Relaxed structures: Al0.1875Ga0.8125As0.625P0.375/In0.5625Al0.4375P on GaAs(001)

Each layer is strained to the substrate's lattice, and an alloy is one quasirandom cell.

A superlattice of the two layers (Al16As17Ga19In13P31), relaxed in r2SCAN:
96
Lattice="7.9917 0 0 0 7.9917 0 0 0 33.7134" pbc="T T T"
Ga 7.982 4.011 0.631
Al 7.982 7.975 0.6
Ga 4.003 4 0.659
Al 4.003 7.985 0.658
As 1.98 0.007 2.037
As 6.011 7.981 2.041
As 1.987 3.988 2.052
As 6.003 4.005 2.058
Ga 1.951 1.995 3.481
Ga 6.039 1.995 3.45
Ga 1.991 5.995 3.452
Ga 6.001 5.996 3.453
As 4.012 1.997 4.84
P 7.974 1.997 4.83
As 4.006 5.995 4.855
As 7.983 5.994 4.863
Al 7.945 0.057 6.206
Ga 7.945 3.939 6.203
Ga 4.046 0.005 6.26
Ga 4.046 3.991 6.257
As 1.982 0.018 7.585
P 6.013 0.016 7.592
As 1.981 3.979 7.587
P 6.013 3.981 7.591
Ga 6 2.001 8.938
Ga 6.046 5.992 8.898
Ga 1.995 1.999 9.009
Ga 1.945 5.993 8.963
P 4.012 1.999 10.279
P 7.978 1.994 10.298
As 4.011 5.992 10.29
P 7.975 5.999 10.301
Al 7.982 0.006 11.627
Al 4.005 0.057 11.638
Ga 4.005 3.938 11.639
Ga 7.983 3.992 11.601
As 2.003 0.021 13.034
As 5.988 0.028 13.046
As 1.987 3.978 13.022
As 6.006 3.972 13.033
Ga 2.021 5.989 14.416
Ga 5.972 5.989 14.399
Ga 1.96 2.005 14.479
Ga 6.031 2.006 14.491
P 0.002 1.982 15.808
As 4.011 5.909 15.848
As 7.98 6.01 15.753
As 3.993 2.081 15.88
In 7.973 3.979 17.335
In 7.971 0.016 17.394
Al 4.011 4.007 17.377
In 4.013 7.978 17.418
P 2.085 4.086 18.738
P 5.905 3.988 18.815
P 1.988 7.907 18.914
P 6 0.01 18.989
Al 5.979 2.051 20.22
Al 2.003 5.94 20.199
Al 5.986 5.943 20.194
In 2.012 2.057 20.257
P 3.999 5.886 21.512
P 7.986 5.874 21.504
P 7.871 2.107 21.633
P 4.119 2.099 21.655
Al 4.029 4.035 22.993
Al 7.957 4.031 22.995
In 4.032 7.947 22.991
In 7.949 7.95 22.996
P 2 4.004 24.246
P 5.99 4.117 24.365
P 2.006 0.004 24.458
P 5.978 7.887 24.579
In 2.022 2.068 25.889
In 5.975 2.065 25.887
In 2.02 5.935 25.891
Al 5.977 5.939 25.888
P 4.113 5.864 27.347
P 7.882 5.96 27.257
P 0.001 2.017 27.381
P 4 2.118 27.468
In 7.947 7.944 28.814
In 4.036 7.951 28.803
Al 4.034 4.03 28.85
In 7.951 4.032 28.869
P 2.102 4.12 30.216
P 2 7.866 30.28
P 5.886 4.002 30.352
P 5.987 7.988 30.417
In 2.017 2.014 31.624
Al 5.973 2.014 31.682
Al 2.022 5.975 31.672
Al 5.969 5.979 31.693
P 7.908 2.012 33.048
P 0.006 5.976 32.977
P 3.989 5.994 33.038
P 4.079 1.995 33.093
